Relaxed point defects in BaGeO3 (P212121)

Each is one defect in a periodic cell, named by the atoms that it adds and removes. Nearby atoms may have rearranged, and its site needn't be the most stable one. Unless it was free, the lattice is the bulk crystal's, which may come from another functional.

One interstitial Ag atom (AgBa16Ge16O48, charge +2, atomic moments summing to 0.9 μB), loosely relaxed in r2SCAN:
81
Lattice="9.2501 -5.7348 0 -9.2501 -5.7348 0 0 0 -12.875" pbc="T T T"
O -1.193 -10.152 -12.19
O -6.039 -4.636 -12.152
O 3.278 -4.538 -12.228
O -1.393 -4.445 -12.111
Ge 1.347 -10.448 -11.947
Ge -3.172 -4.681 -11.871
Ge 1.463 -4.574 -11.913
Ge 6.256 -4.588 -11.884
O -8.121 -6.421 -11.832
O -3.423 -6.391 -11.775
O 1.147 -6.284 -11.773
O 5.975 -6.3 -11.758
Ba 3.618 -7.108 -11.295
Ba -5.665 -7.649 -11.065
Ba -1.074 -7.496 -11.078
Ba -1.03 -1.86 -11.025
O -3.381 -9.241 -10.585
O 1.206 -3.487 -10.589
O 1.288 -9.417 -10.506
O -3.686 -3.679 -10.5
Ag -5.807 -4.128 -10.036
O -5.835 -6.302 -8.751
O -1.196 -6.403 -8.671
O 8.009 -6.361 -8.693
O 3.377 -6.336 -8.744
Ba 1.079 -4.684 -8.211
Ba 5.622 -4.701 -8.207
Ba 0.829 -10.464 -8.045
O 3.406 -9.23 -7.994
Ba -3.373 -4.714 -7.992
O -1.125 -3.456 -7.578
O 3.405 -3.394 -7.644
O -1.322 -9.238 -7.499
Ge 3.07 -7.546 -7.545
Ge -6.157 -7.43 -7.453
Ge -1.54 -7.519 -7.381
Ge -1.503 -1.766 -7.407
O 1.3 -7.562 -7.131
O 5.947 -7.52 -7.122
O -3.331 -7.36 -7.078
O 1.299 -1.611 -7.113
O 3.618 -7.245 -5.862
O -5.656 -6.889 -5.789
O -1.012 -1.215 -5.753
O -0.981 -6.986 -5.744
Ge 5.388 -6.964 -5.484
Ge 0.826 -6.935 -5.472
Ge -3.868 -6.863 -5.418
O 1.159 -5.231 -5.351
O 5.615 -5.242 -5.358
Ge 0.788 -1.134 -5.43
O -8.189 -5.159 -5.245
O -3.526 -5.168 -5.208
Ba -1.362 -9.697 -4.624
Ba -1.235 -3.956 -4.605
Ba 3.342 -3.914 -4.648
Ba -5.938 -3.981 -4.537
O -3.586 -8.029 -4.164
O 1.126 -8.025 -4.155
O -3.525 -2.297 -4.157
O 1.104 -2.294 -4.177
O 3.543 -5.091 -2.264
O 8.133 -5.111 -2.252
O -5.798 -5.099 -2.18
O -1.194 -5.079 -2.2
Ba 1.241 -6.716 -1.851
Ba -3.388 -6.764 -1.819
Ba 5.893 -6.768 -1.847
Ba 1.243 -1.112 -1.798
O -1.1 -7.962 -1.205
O 3.534 -2.27 -1.098
O -1.162 -2.236 -1.09
Ge -0.79 -9.657 -1.038
O 3.473 -7.983 -1.041
Ge 3.874 -3.968 -0.984
Ge -5.491 -3.955 -0.917
Ge -0.882 -3.938 -0.933
O 1.013 -9.752 -0.685
O 0.923 -4.019 -0.664
O 5.672 -4.063 -0.646
O -3.701 -4.041 -0.589

One interstitial Co atom (Ba16CoGe16O48, charge +3, atomic moments summing to 3.8 μB), loosely relaxed in r2SCAN:
81
Lattice="9.2501 -5.7348 0 -9.2501 -5.7348 0 0 0 -12.875" pbc="T T T"
O 3.276 -4.705 -12.235
O -1.18 -10.22 -12.12
O -5.943 -4.73 -12.1
O -1.494 -4.464 -11.995
Ge 1.473 -10.521 -11.882
Ge 1.469 -4.704 -11.898
O -3.467 -6.473 -11.814
Ge -3.281 -4.754 -11.843
Ge 6.275 -4.697 -11.833
O 1.176 -0.74 -11.767
O 1.135 -6.4 -11.676
O 5.98 -6.401 -11.652
Ba 3.61 -7.247 -11.157
Ba -5.649 -7.846 -11.068
Ba -1.157 -7.501 -11.075
Ba -0.964 -1.885 -10.903
O -3.366 -9.285 -10.591
O 1.23 -3.539 -10.645
O 1.659 -9.538 -10.393
O -4.011 -3.891 -10.449
Co -5.803 -4.451 -9.896
O -5.865 -5.982 -8.924
O -1.153 -6.303 -8.685
O 3.385 -6.167 -8.669
O 7.978 -6.031 -8.664
O 3.474 -9.061 -8.29
Ba 1.097 -4.608 -8.253
O 3.444 -3.034 -8.257
Ba 5.622 -4.59 -8.175
O -1.064 -3.148 -8.215
Ba 0.75 -10.218 -7.957
Ba -3.241 -4.471 -7.924
Ge 3.096 -7.476 -7.575
Ge -6.164 -7.223 -7.605
Ge -1.448 -1.596 -7.523
O -1.382 -9.087 -7.359
Ge -1.556 -7.363 -7.365
O 1.329 -1.439 -7.225
O 1.334 -7.544 -7.122
O 6.031 -7.494 -7.126
O -3.35 -7.146 -7.147
O 3.693 -7.316 -5.894
O -5.665 -6.76 -5.948
O -0.975 -6.771 -5.755
O -0.929 -1.352 -5.815
Ge 5.443 -6.94 -5.492
Ge 0.838 -6.83 -5.496
Ge -3.89 -6.731 -5.472
Ge 0.841 -1.081 -5.479
O 5.628 -5.209 -5.379
O 1.243 -5.138 -5.434
O 1.025 -10.831 -5.268
O -3.564 -5.046 -5.193
Ba -1.367 -9.605 -4.519
Ba -1.228 -3.923 -4.465
Ba 3.381 -3.9 -4.53
Ba -5.98 -3.904 -4.444
O -3.641 -7.941 -4.254
O 1.088 -7.929 -4.176
O 1.219 -2.227 -4.233
O -3.451 -2.245 -4.149
O 3.559 -5.192 -2.277
O 8.22 -5.173 -2.2
O -5.812 -5.148 -2.148
O -1.285 -5.117 -2.128
Ba 5.915 -6.861 -1.76
Ba -3.42 -6.827 -1.796
Ba 1.226 -6.794 -1.775
Ba 1.24 -1.194 -1.747
O -1.118 -8.053 -1.194
O 3.538 -2.412 -1.103
Ge -0.758 -9.732 -0.956
O 3.458 -8.04 -0.999
Ge 3.897 -4.106 -0.964
O -1.13 -2.302 -1.028
Ge -5.499 -4.01 -0.88
Ge -0.94 -4.012 -0.83
O 1.049 -9.748 -0.558
O 0.867 -4.192 -0.635
O 5.686 -4.214 -0.613
O -3.703 -4.054 -0.563

One interstitial Co atom (Ba16CoGe16O48, charge +1, atomic moments summing to 2 μB), loosely relaxed in r2SCAN:
81
Lattice="9.2501 -5.7348 0 -9.2501 -5.7348 0 0 0 -12.875" pbc="T T T"
O -5.902 -4.68 -12.283
O -1.265 -10.138 -12.156
O 3.258 -4.47 -12.209
O -1.413 -4.356 -12.111
Ge 1.556 -10.402 -11.912
Ge -3.203 -4.651 -11.91
Ge 6.188 -4.565 -11.881
Ge 1.451 -4.524 -11.888
O -8.081 -6.351 -11.789
O -3.362 -6.383 -11.846
O 5.917 -6.284 -11.773
O 1.121 -6.235 -11.775
Ba 3.55 -7.186 -11.267
Ba -5.644 -7.548 -11.065
Ba -1.057 -7.503 -11.073
Ba -1.022 -1.773 -11.074
O -3.439 -9.226 -10.569
O 1.187 -3.446 -10.555
O 1.546 -9.348 -10.502
O -3.776 -3.698 -10.546
Co -5.687 -4.054 -10.042
O -5.824 -6.356 -8.697
O -1.192 -6.408 -8.674
O 8.041 -6.392 -8.699
O 3.372 -6.313 -8.737
Ba 1.068 -4.698 -8.206
Ba 5.621 -4.708 -8.203
Ba 0.923 -10.472 -8.131
O 3.418 -9.23 -7.979
Ba -3.44 -4.727 -8.044
Ge 3.088 -7.561 -7.563
O -1.278 -9.254 -7.549
O -1.164 -3.476 -7.525
O 3.404 -3.455 -7.539
Ge -6.149 -7.481 -7.408
Ge -1.52 -7.539 -7.393
Ge -1.503 -1.773 -7.4
O 1.312 -7.557 -7.123
O 5.946 -7.465 -7.127
O -3.315 -7.404 -7.074
O 1.302 -1.656 -7.088
O 3.617 -7.186 -5.868
O -0.972 -7.019 -5.746
O -5.636 -6.927 -5.749
O -1.016 -1.214 -5.744
Ge 0.835 -6.937 -5.47
Ge 5.384 -6.939 -5.481
Ge -3.84 -6.888 -5.416
Ge 0.782 -1.136 -5.426
O -8.181 -5.16 -5.276
O 1.137 -5.226 -5.331
O 5.632 -5.225 -5.298
O -3.503 -5.188 -5.232
Ba -1.326 -9.698 -4.618
Ba -5.923 -3.977 -4.638
Ba -1.243 -3.946 -4.585
Ba 3.334 -3.913 -4.634
O -3.538 -8.039 -4.151
O -3.527 -2.296 -4.171
O 1.095 -2.273 -4.15
O 1.14 -8.016 -4.143
O -5.761 -5.069 -2.306
O -1.158 -5.074 -2.189
O 3.5 -5.072 -2.24
O 8.156 -5.069 -2.22
Ba 5.885 -6.732 -1.863
Ba -3.356 -6.768 -1.821
Ba 1.239 -6.712 -1.839
Ba 1.249 -1.046 -1.8
O -1.163 -2.202 -1.154
O -1.079 -7.953 -1.149
O 3.5 -7.979 -1.096
O 3.523 -2.228 -1.133
Ge -0.766 -9.65 -0.968
Ge -5.435 -3.954 -1.019
Ge 3.832 -3.929 -0.974
Ge -0.889 -3.902 -0.937
O -3.641 -4.037 -0.682
O 1.029 -9.727 -0.621
O 0.915 -3.952 -0.636
O 5.626 -4.028 -0.646

One interstitial Co atom (Ba16CoGe16O48, charge -1), loosely relaxed in r2SCAN:
81
Lattice="9.2501 -5.7348 0 -9.2501 -5.7348 0 0 0 -12.875" pbc="T T T"
O -1.382 -10.389 -12.388
O -5.311 -4.731 -12.221
O 3.214 -4.377 -12.213
O -1.421 -4.235 -12.137
Ge -3.247 -4.602 -11.991
Ge 6.132 -4.568 -11.986
O -3.231 -6.359 -11.923
Ge 1.408 -4.427 -11.864
O 5.818 -6.279 -11.8
O -7.991 -6.213 -11.832
O 1.099 -6.139 -11.711
Ge 1.501 -10.207 -11.344
Ba 3.517 -7.115 -11.217
Ba -0.964 -1.564 -11.167
Ba -1.062 -7.531 -11.08
Ba -5.65 -7.332 -11.132
O -3.453 -9.225 -10.663
Co -5.681 -3.985 -10.54
O -3.666 -3.652 -10.541
O 1.172 -3.352 -10.521
O 0.134 -9.648 -10.328
O 3.35 -6.211 -8.693
O -1.144 -0.742 -8.676
O -5.761 -6.429 -8.595
O -1.171 -6.442 -8.625
O 3.386 -9.142 -8.54
Ba 5.694 -4.713 -8.287
Ba -3.503 -4.768 -8.189
Ba 1.057 -4.674 -8.226
Ba 0.993 -10.512 -8.147
Ge 3.077 -7.616 -7.714
O -1.279 -9.306 -7.393
O -1.184 -3.563 -7.429
O 3.46 -3.527 -7.449
Ge -1.475 -1.848 -7.389
Ge -6.116 -7.559 -7.338
Ge -1.478 -7.579 -7.347
O 1.331 -7.655 -7.153
O 5.973 -7.479 -7.172
O -3.278 -7.414 -7.049
O 1.331 -1.758 -7.023
O 3.65 -7.462 -5.999
O -5.608 -6.966 -5.683
O -0.903 -7.04 -5.709
O -1.006 -1.253 -5.73
Ge 0.914 -6.977 -5.495
Ge 5.36 -7.021 -5.528
Ge -3.805 -6.901 -5.397
O 1.234 -5.265 -5.42
Ge 0.789 -1.173 -5.386
O 5.553 -5.303 -5.305
O -8.154 -5.202 -5.249
O -3.494 -5.199 -5.209
Ba -1.312 -9.743 -4.607
Ba -1.214 -3.982 -4.585
Ba 3.333 -3.89 -4.582
Ba -5.912 -4.042 -4.543
O -3.535 -2.329 -4.182
O -3.485 -8.062 -4.143
O 1.237 -8.004 -4.132
O 1.098 -2.297 -4.101
O -0.754 -10.706 -2.277
O -1.067 -5.082 -2.196
O 3.397 -5.075 -2.243
O -5.77 -5.014 -2.217
Ba -3.294 -6.788 -1.765
Ba 5.912 -6.716 -1.848
Ba 1.249 -6.742 -1.735
Ba 1.305 -0.954 -1.666
O -1.127 -2.158 -1.295
O 3.547 -2.202 -1.23
O -1.051 -7.978 -1.134
O 3.594 -7.931 -1.06
Ge -5.321 -3.904 -0.954
Ge -0.914 -3.853 -0.961
Ge 3.757 -3.907 -1.002
Ge -0.549 -9.637 -0.907
O -3.464 -3.953 -0.855
O 5.55 -4.052 -0.75
O 0.903 -3.868 -0.621
O 1.145 -9.531 -0.268

One interstitial Co atom (Ba16CoGe16O48, atomic moments summing to 1 μB), loosely relaxed in r2SCAN:
81
Lattice="9.2501 -5.7348 0 -9.2501 -5.7348 0 0 0 -12.875" pbc="T T T"
O -1.327 -10.411 -12.359
O 3.237 -4.45 -12.233
O -1.429 -4.281 -12.152
O -5.39 -4.698 -12.146
Ge -3.252 -4.611 -11.981
Ge 6.177 -4.589 -11.994
O -3.297 -6.363 -11.929
Ge 1.428 -4.461 -11.883
O 5.836 -6.294 -11.796
O -7.993 -6.246 -11.754
O 1.118 -6.169 -11.709
Ge 1.451 -10.243 -11.362
Ba 3.542 -7.09 -11.216
Ba -5.64 -7.461 -11.117
Ba -1.092 -7.475 -11.067
Ba -0.982 -1.636 -11.147
O -3.43 -9.238 -10.683
O 1.202 -3.367 -10.557
O -3.651 -3.681 -10.519
Co -5.716 -4.11 -10.431
O 0.215 -9.529 -10.314
O 3.34 -6.2 -8.693
O -1.148 -0.715 -8.689
O 3.357 -9.108 -8.62
O -1.177 -6.409 -8.609
O -5.77 -6.32 -8.642
Ba 5.688 -4.702 -8.273
Ba 1.072 -4.646 -8.228
Ba 0.915 -10.482 -8.088
Ba -3.439 -4.713 -8.114
Ge 3.043 -7.61 -7.732
O 3.466 -3.438 -7.562
O -1.311 -9.284 -7.387
Ge -6.114 -7.476 -7.391
O -1.14 -3.53 -7.434
Ge -1.457 -1.819 -7.392
Ge -1.492 -7.554 -7.339
O 1.312 -7.677 -7.16
O 5.989 -7.5 -7.19
O -3.289 -7.369 -7.054
O 1.337 -1.7 -7.049
O 3.657 -7.525 -6.04
O -0.908 -7.033 -5.699
O -5.616 -6.927 -5.72
O -0.996 -1.219 -5.736
Ge 5.353 -7.031 -5.559
Ge 0.909 -6.976 -5.502
O 1.25 -5.268 -5.456
Ge -3.817 -6.879 -5.397
O 5.527 -5.307 -5.368
Ge 0.802 -1.15 -5.394
O -8.156 -5.177 -5.246
O -3.493 -5.182 -5.191
Ba -1.332 -9.748 -4.599
Ba -1.204 -3.969 -4.594
Ba 3.339 -3.883 -4.634
Ba -5.92 -4.038 -4.507
O -3.514 -8.056 -4.153
O -3.543 -2.316 -4.197
O 1.244 -7.99 -4.134
O 1.111 -2.288 -4.12
O -0.689 -10.701 -2.264
O 3.427 -5.065 -2.276
O -1.085 -5.096 -2.203
O -5.824 -5.04 -2.166
Ba 5.886 -6.765 -1.856
Ba -3.285 -6.796 -1.777
Ba 1.257 -6.718 -1.769
Ba 1.303 -1.018 -1.672
O -1.14 -2.185 -1.284
O 3.569 -2.221 -1.154
O -1.02 -7.986 -1.09
O 3.558 -7.94 -1.018
Ge -0.904 -3.879 -0.967
Ge 3.8 -3.933 -1.009
Ge -0.513 -9.645 -0.888
Ge -5.393 -3.92 -0.915
O 5.593 -4.09 -0.763
O -3.54 -3.966 -0.816
O 0.91 -3.9 -0.635
O 1.195 -9.555 -0.239

One interstitial Co atom (Ba16CoGe16O48, charge +2, atomic moments summing to 2.9 μB), loosely relaxed in r2SCAN:
81
Lattice="9.2501 -5.7348 0 -9.2501 -5.7348 0 0 0 -12.875" pbc="T T T"
O -5.882 -4.788 -12.333
O 3.263 -4.694 -12.271
O -1.259 -10.159 -12.107
O -1.535 -4.392 -12.006
O -3.45 -6.432 -11.863
Ge -7.644 -4.745 -11.903
Ge -3.338 -4.7 -11.878
Ge 1.472 -4.668 -11.883
Ge 6.201 -4.661 -11.858
O -8.077 -6.41 -11.777
O 5.956 -6.378 -11.696
O 1.112 -6.358 -11.646
Ba 3.587 -7.311 -11.246
Ba -5.662 -7.737 -11.1
Ba -1.18 -7.479 -11.087
Ba -0.96 -1.847 -10.932
O -3.459 -9.275 -10.594
O 1.264 -3.507 -10.615
O -4.016 -3.853 -10.465
O 1.771 -9.506 -10.422
Co -5.756 -4.412 -9.7
O -5.785 -6.181 -8.874
O -1.162 -6.359 -8.666
O 3.405 -6.335 -8.731
O 7.963 -6.111 -8.673
Ba 1.121 -4.674 -8.259
Ba 5.599 -4.653 -8.204
O -1.043 -3.22 -8.136
Ba 0.758 -10.274 -8.023
Ba -3.223 -4.554 -7.951
O 3.445 -9.229 -7.895
O 3.417 -3.23 -7.777
Ge 3.116 -7.535 -7.514
Ge -6.134 -7.28 -7.524
Ge -1.457 -1.654 -7.505
O -1.389 -9.155 -7.417
Ge -1.57 -7.434 -7.358
O 1.335 -1.422 -7.196
O 1.335 -7.535 -7.101
O 6.015 -7.529 -7.108
O -3.356 -7.208 -7.111
O 3.681 -7.138 -5.851
O -5.658 -6.715 -5.867
O -0.946 -1.36 -5.803
O -0.989 -6.882 -5.736
Ge 5.462 -6.919 -5.479
Ge 0.823 -6.845 -5.481
Ge 0.827 -1.08 -5.472
Ge -3.88 -6.746 -5.439
O 5.712 -5.199 -5.368
O 1.153 -5.136 -5.417
O 0.982 -10.827 -5.256
O -3.485 -5.068 -5.199
Ba 3.376 -3.903 -4.682
Ba -5.958 -3.911 -4.623
Ba -1.349 -9.593 -4.501
Ba -1.215 -3.901 -4.446
O -3.632 -7.959 -4.223
O 1.114 -7.93 -4.158
O 1.205 -2.225 -4.223
O -3.459 -2.246 -4.148
O -5.768 -5.101 -2.337
O 3.516 -5.109 -2.331
O 8.219 -5.143 -2.168
O -1.26 -5.116 -2.121
Ba -3.414 -6.81 -1.811
Ba 1.225 -6.761 -1.795
Ba 5.91 -6.809 -1.788
Ba 1.246 -1.119 -1.781
O -1.12 -8.022 -1.199
O 3.473 -8.015 -1.102
O -1.129 -2.275 -1.098
O 3.508 -2.346 -1.072
Ge -5.461 -3.987 -1.044
Ge 3.851 -4.049 -0.999
Ge -0.761 -9.699 -0.922
Ge -0.957 -3.981 -0.835
O 5.639 -4.166 -0.643
O 0.849 -4.145 -0.606
O -3.674 -4.021 -0.643
O 1.034 -9.689 -0.531

One interstitial Co atom (Ba16CoGe16O48, charge +4, atomic moments summing to 4.7 μB), loosely relaxed in r2SCAN:
81
Lattice="9.2501 -5.7348 0 -9.2501 -5.7348 0 0 0 -12.875" pbc="T T T"
O 3.287 -4.695 -12.227
O -1.164 -10.229 -12.113
O -5.957 -4.703 -12.059
O -1.482 -4.475 -11.98
Ge 1.45 -10.543 -11.888
Ge 1.48 -4.711 -11.892
O -3.452 -6.505 -11.834
Ge -3.267 -4.786 -11.833
Ge 6.291 -4.704 -11.826
O 1.187 -0.77 -11.813
O 1.151 -6.411 -11.696
O 5.993 -6.411 -11.671
Ba -5.652 -7.825 -11.064
Ba 3.619 -7.236 -11.137
Ba -1.126 -7.509 -11.049
Ba -0.948 -1.881 -10.886
O -3.357 -9.297 -10.581
O 1.229 -3.547 -10.642
O 1.617 -9.578 -10.384
O -4.028 -3.938 -10.441
Co -5.822 -4.407 -9.896
O -5.875 -5.944 -8.934
O -1.149 -6.289 -8.681
O 3.396 -6.135 -8.656
O 7.955 -6.008 -8.671
O 3.451 -9.012 -8.392
O 3.445 -2.992 -8.276
Ba 1.101 -4.571 -8.248
Ba 5.618 -4.546 -8.16
O -1.076 -3.132 -8.229
Ba 0.733 -10.221 -7.957
Ba -3.248 -4.472 -7.943
Ge 3.085 -7.451 -7.586
Ge -6.171 -7.192 -7.615
Ge -1.466 -1.583 -7.542
Ge -1.551 -7.342 -7.357
O -1.383 -9.07 -7.318
O 1.321 -1.432 -7.233
O 1.334 -7.541 -7.133
O 6.016 -7.5 -7.146
O -3.347 -7.129 -7.146
O -5.667 -6.72 -5.963
O 3.693 -7.388 -5.909
O -0.966 -6.726 -5.757
O -0.948 -1.355 -5.83
Ge 5.433 -6.963 -5.513
Ge 0.841 -6.832 -5.501
Ge -3.897 -6.713 -5.474
Ge 0.822 -1.084 -5.487
O 5.597 -5.227 -5.385
O 1.284 -5.148 -5.441
O 1.002 -10.836 -5.259
O -3.562 -5.028 -5.194
Ba -1.373 -9.594 -4.499
Ba -1.205 -3.934 -4.455
Ba 3.379 -3.859 -4.487
Ba -6.009 -3.937 -4.409
O -3.646 -7.931 -4.266
O 1.207 -2.237 -4.251
O 1.078 -7.938 -4.184
O -3.443 -2.247 -4.154
O 3.582 -5.225 -2.264
O 8.207 -5.191 -2.191
O -5.808 -5.161 -2.106
O -1.279 -5.125 -2.116
Ba 5.92 -6.88 -1.755
Ba -3.418 -6.83 -1.811
Ba 1.239 -6.825 -1.781
Ba 1.257 -1.187 -1.778
O -1.117 -8.068 -1.206
O 3.542 -2.434 -1.146
Ge -0.755 -9.746 -0.955
O 3.463 -8.041 -0.973
Ge 3.911 -4.12 -0.958
O -1.12 -2.313 -1.008
Ge -5.494 -4.011 -0.849
Ge -0.928 -4.03 -0.813
O 1.05 -9.76 -0.565
O 0.879 -4.197 -0.633
O 5.698 -4.214 -0.602
O -3.7 -4.053 -0.535

One interstitial Fe atom (Ba16FeGe16O48, charge +2, atomic moments summing to 3.9 μB), loosely relaxed in r2SCAN:
81
Lattice="9.2501 -5.7348 0 -9.2501 -5.7348 0 0 0 -12.875" pbc="T T T"
O -5.91 -4.624 -12.226
O 3.25 -4.639 -12.242
O -1.248 -10.222 -12.149
O -1.47 -4.392 -12.042
Ge 1.543 -10.472 -11.934
O -8.041 -6.429 -11.879
O -3.431 -6.424 -11.858
Ge -3.256 -4.699 -11.873
Ge 6.201 -4.652 -11.878
Ge 1.446 -4.631 -11.888
O 5.923 -6.362 -11.702
O 1.109 -6.331 -11.681
Ba 3.565 -7.27 -11.255
Ba -5.654 -7.72 -11.052
Ba -1.15 -7.514 -11.079
Ba -0.969 -1.796 -11.058
O -3.423 -9.266 -10.607
O 1.208 -3.489 -10.606
O -3.919 -3.844 -10.462
O 1.622 -9.544 -10.42
Fe -5.759 -4.334 -9.879
O -5.844 -6.124 -8.839
O -1.176 -6.353 -8.682
O 3.377 -6.327 -8.732
O 8.037 -6.31 -8.717
Ba 1.117 -4.672 -8.233
Ba 5.606 -4.7 -8.233
Ba 0.788 -10.347 -8.001
O 3.441 -9.233 -7.987
Ba -3.274 -4.585 -7.918
O 3.431 -3.22 -7.894
O -1.383 -9.183 -7.522
Ge 3.095 -7.561 -7.544
Ge -6.135 -7.289 -7.533
O -1.035 -3.38 -7.538
Ge -1.556 -7.461 -7.392
Ge -1.441 -1.692 -7.405
O 1.332 -1.483 -7.155
O 1.322 -7.58 -7.115
O 6.005 -7.477 -7.128
O -3.341 -7.242 -7.11
O 3.655 -7.192 -5.871
O -0.98 -6.959 -5.753
O -5.647 -6.818 -5.848
O -0.961 -1.111 -5.763
Ge 0.828 -6.898 -5.484
Ge 5.421 -6.91 -5.5
Ge -3.866 -6.806 -5.431
O 1.17 -5.192 -5.408
O 5.634 -5.185 -5.385
Ge 0.842 -1.061 -5.448
O -8.15 -5.091 -5.218
O -3.504 -5.123 -5.17
Ba 3.352 -3.901 -4.663
Ba -1.346 -9.668 -4.593
Ba -5.915 -3.903 -4.553
Ba -1.198 -3.905 -4.556
O -3.605 -8.009 -4.208
O 1.149 -2.254 -4.224
O -3.462 -2.237 -4.177
O 1.122 -7.963 -4.147
O 3.495 -5.09 -2.308
O -5.763 -5.108 -2.245
O -1.235 -5.095 -2.164
O 8.194 -5.111 -2.216
Ba -3.403 -6.793 -1.825
Ba 5.903 -6.788 -1.828
Ba 1.217 -6.745 -1.816
Ba 1.262 -1.112 -1.81
O -1.131 -7.999 -1.139
O 3.49 -7.989 -1.129
O 3.52 -2.316 -1.067
O -1.135 -2.247 -1.105
Ge -0.777 -9.687 -0.958
Ge -5.444 -3.956 -0.99
Ge 3.837 -4.021 -0.984
Ge -0.932 -3.958 -0.885
O 5.632 -4.159 -0.654
O 1.022 -9.688 -0.579
O 0.872 -4.099 -0.63
O -3.657 -4.007 -0.614

One interstitial Fe atom (Ba16FeGe16O48, charge +4, atomic moments summing to 3.8 μB), loosely relaxed in r2SCAN:
81
Lattice="9.2501 -5.7348 0 -9.2501 -5.7348 0 0 0 -12.875" pbc="T T T"
O 3.334 -4.662 -12.209
O -1.006 -10.209 -12.113
O -1.505 -4.49 -11.975
Ge 1.23 -10.568 -11.883
Ge -3.28 -4.8 -11.852
O -6.069 -4.73 -11.937
Ge 1.518 -4.696 -11.896
O -3.468 -6.509 -11.839
Ge 6.407 -4.682 -11.8
O 1.145 -0.805 -11.826
O 1.202 -6.398 -11.69
O 6.086 -6.377 -11.627
Ba 3.702 -7.12 -11.151
Ba -5.628 -7.831 -11.036
Ba -1.114 -7.442 -11.048
Ba -0.95 -1.954 -10.867
O -3.229 -9.26 -10.576
O 1.255 -3.549 -10.634
O -4.091 -3.965 -10.451
O 1.528 -9.619 -10.36
Fe -5.911 -4.304 -10.056
O -5.939 -5.906 -8.978
O -1.148 -6.272 -8.663
O 7.973 -6.026 -8.657
O 3.402 -8.974 -8.567
O 3.392 -6.105 -8.642
O -1.11 -3.159 -8.268
O 3.468 -2.968 -8.314
Ba 1.106 -4.525 -8.197
Ba 5.639 -4.527 -8.143
Ba 0.739 -10.256 -7.885
Ba -3.293 -4.503 -7.926
Ge -6.176 -7.16 -7.666
Ge 3.063 -7.443 -7.612
Ge -1.468 -1.613 -7.542
O -1.367 -9.07 -7.317
Ge -1.538 -7.344 -7.349
O 6.015 -7.529 -7.156
O -3.335 -7.143 -7.153
O 1.318 -1.479 -7.235
O 1.327 -7.57 -7.146
O 3.708 -7.511 -5.959
O -5.675 -6.686 -6.006
O -0.941 -1.404 -5.832
O -0.952 -6.758 -5.738
Ge 5.43 -7.009 -5.512
Ge 0.857 -6.864 -5.492
Ge -3.914 -6.734 -5.493
Ge 0.83 -1.128 -5.487
O 5.565 -5.273 -5.401
O 1.317 -5.188 -5.432
O -8.249 -5.146 -5.24
O -3.567 -5.058 -5.174
Ba -1.394 -9.634 -4.528
Ba -1.23 -3.96 -4.473
Ba 3.393 -3.906 -4.463
Ba -6.003 -3.978 -4.376
O -3.674 -7.953 -4.281
O 1.109 -7.97 -4.18
O 1.214 -2.277 -4.247
O -3.46 -2.28 -4.148
O 3.656 -5.228 -2.22
O 8.251 -5.192 -2.2
O -1.295 -5.108 -2.104
O -5.863 -5.166 -2.004
Ba 5.932 -6.896 -1.76
Ba -3.41 -6.815 -1.831
Ba 1.252 -6.766 -1.796
Ba 1.25 -1.268 -1.762
O -1.088 -8.037 -1.218
O 3.602 -2.434 -1.142
Ge -0.715 -9.709 -1.012
O -1.127 -2.311 -0.97
O 3.422 -8.012 -0.884
Ge 4.001 -4.109 -0.937
Ge -5.588 -3.984 -0.774
Ge -0.916 -4.018 -0.809
O 1.104 -9.739 -0.579
O 0.889 -4.195 -0.627
O 5.797 -4.214 -0.574
O -3.786 -4.029 -0.491

One interstitial Fe atom (Ba16FeGe16O48, atomic moments summing to 3.8 μB), loosely relaxed in r2SCAN:
81
Lattice="9.2501 -5.7348 0 -9.2501 -5.7348 0 0 0 -12.875" pbc="T T T"
O 3.296 -4.628 -12.3
O -1.277 -10.184 -12.178
O -1.354 -4.542 -12.247
O -5.932 -4.536 -12.061
O 1.291 -0.825 -12.078
Ge 6.189 -4.651 -11.953
Ge 1.499 -4.68 -11.945
Ge -3.167 -4.624 -11.921
O 1.16 -6.38 -11.78
O 5.965 -6.366 -11.78
O -3.424 -6.35 -11.82
Ge 1.441 -10.556 -11.659
Ba -5.657 -7.668 -11.231
Ba -1.127 -7.494 -11.165
Ba 3.638 -7.4 -11.241
Ba -0.954 -1.856 -11.148
O -3.465 -9.27 -10.679
O 1.228 -3.58 -10.629
O -3.395 -3.548 -10.573
O 2.209 -8.595 -9.365
Fe -6.173 -4.481 -9.317
O -5.705 -6.266 -8.873
O 7.969 -6.358 -8.78
O -1.174 -6.41 -8.708
O 3.428 -6.35 -8.641
Ba 1.157 -4.793 -8.269
Ba 5.515 -4.781 -8.325
Ba -3.242 -4.542 -8.137
Ba 0.506 -10.285 -7.974
Ge 2.934 -7.788 -7.735
O 3.399 -3.269 -7.708
Ge -6.124 -7.309 -7.49
O -0.983 -3.389 -7.546
O -1.598 -9.165 -7.428
Ge -1.611 -7.428 -7.363
O -5.715 -3.759 -7.45
Ge -1.479 -1.72 -7.44
O 5.982 -7.547 -7.172
O 1.35 -1.362 -7.214
O 1.193 -7.627 -7.114
O -3.379 -7.085 -7.106
O 3.511 -7.218 -5.992
O -5.667 -6.769 -5.825
O -0.968 -1.07 -5.838
O -1.017 -6.94 -5.731
Ge 5.248 -6.942 -5.61
Ge 0.816 -6.917 -5.485
O 5.556 -5.222 -5.494
Ge 0.827 -1.021 -5.49
Ge -3.884 -6.766 -5.402
O 1.134 -5.202 -5.427
O 1.029 -10.786 -5.221
O -3.502 -5.134 -4.975
Ba 3.326 -3.919 -4.714
Ba -1.439 -9.7 -4.561
Ba -5.923 -3.891 -4.586
Ba -1.217 -3.877 -4.632
O 1.139 -2.248 -4.307
O -3.636 -8.039 -4.24
O 5.689 -7.941 -4.25
O 1.084 -7.979 -4.142
O 3.508 -5.145 -2.372
O -1.119 -5.146 -2.314
O -5.8 -5.139 -2.194
O 8.214 -5.128 -2.221
Ba -3.366 -6.73 -1.879
Ba 5.87 -6.879 -1.843
Ba 1.26 -6.813 -1.819
Ba 1.283 -1.049 -1.844
O -1.113 -2.324 -1.252
O -1.094 -8.028 -1.176
O 3.568 -2.337 -1.2
O 3.485 -8.034 -1.131
Ge 3.849 -4.047 -1.069
Ge -0.675 -9.712 -0.96
Ge -0.815 -4.019 -1.026
Ge -5.547 -4.016 -0.887
O 5.634 -4.184 -0.741
O -3.701 -4.052 -0.669
O 0.978 -4.118 -0.71
O 1.081 -9.807 -0.532
